Relaxed surfaces of ZrU2O4Cl8 (P-1)

Miller indices refer to the conventional cell with roughly a = 7.8 Å, b = 8.0 Å, c = 6.8 Å, alpha = 107.0°, beta = 106.8°, gamma = 89.5°. A slab's termination, or an adsorbate's site, needn't be the most stable one. Unless it was free, the lattice is the bulk crystal's, which may come from another functional.

A (001) slab (16 Cl, 8 O, 4 U and 2 Zr atoms), relaxed in r2SCAN:
30
Lattice="8.0243 0 0 0.0893 7.9784 0 0 0 25.2689" pbc="T T F"
Cl 4.257 6.229 7.713
Cl 7.786 2.217 7.908
Cl 4.007 2.251 7.911
Cl 7.81 6.195 7.858
O 5.897 0.21 9.548
Zr 5.895 2.229 9.581
O 5.94 4.249 9.566
U 5.962 6.218 9.554
O 1.885 0.473 9.676
U 1.878 2.21 9.705
O 1.866 3.949 9.729
Cl 4.105 6.249 11.241
Cl 4.103 2.247 11.34
Cl 7.682 2.198 11.367
Cl 7.658 6.198 11.428
Cl 2.05 0.518 13.841
Cl 2.026 4.518 13.902
Cl 5.605 4.47 13.929
Cl 5.603 0.468 14.028
O 7.842 2.767 15.54
U 7.83 4.506 15.564
O 7.823 6.243 15.593
U 3.746 0.498 15.715
O 3.768 2.467 15.703
Zr 3.813 4.487 15.687
O 3.811 6.506 15.721
Cl 1.898 0.521 17.411
Cl 1.922 4.499 17.361
Cl 5.701 4.465 17.358
Cl 5.451 0.488 17.556

A (001) slab (24 Cl, 12 O, 6 U and 3 Zr atoms), relaxed in r2SCAN with the first 15 atoms held:
45
Lattice="8.0243 0 0 0.0893 7.9784 0 0 0 31.3722" pbc="T T F"
Cl 2.062 0.504 13.813
Cl 5.624 0.487 14.014
Cl 5.637 4.435 13.975
Cl 1.964 4.507 13.955
U 3.753 0.488 15.686
O 3.761 2.454 15.688
O 7.836 2.739 15.667
Zr 3.797 4.477 15.686
U 7.809 4.477 15.686
O 7.783 6.216 15.705
O 3.834 6.5 15.684
Cl 1.881 0.489 17.358
Cl 5.631 4.448 17.417
Cl 1.957 4.52 17.397
Cl 5.443 0.472 17.559
Cl 4.256 6.229 7.713
Cl 7.786 2.217 7.907
Cl 4.007 2.251 7.91
Cl 7.81 6.194 7.859
O 5.895 0.21 9.548
Zr 5.895 2.229 9.581
O 5.94 4.249 9.564
U 5.962 6.218 9.555
O 1.888 0.473 9.677
U 1.878 2.211 9.702
O 1.863 3.95 9.724
Cl 4.108 6.241 11.25
Cl 4.103 2.252 11.339
Cl 7.683 2.199 11.365
Cl 7.658 6.2 11.426
Cl 7.961 2.755 19.947
Cl 3.492 6.703 20.033
Cl 7.936 6.755 20.007
Cl 3.486 2.714 20.123
O 5.731 5.005 21.648
O 5.617 0.503 21.696
U 5.717 6.744 21.67
O 1.61 0.766 21.824
U 1.633 2.737 21.817
O 1.654 4.706 21.809
Zr 1.7 6.726 21.792
Cl 7.809 2.76 23.513
Cl 3.588 6.704 23.462
Cl 7.833 6.738 23.465
Cl 3.338 2.725 23.659
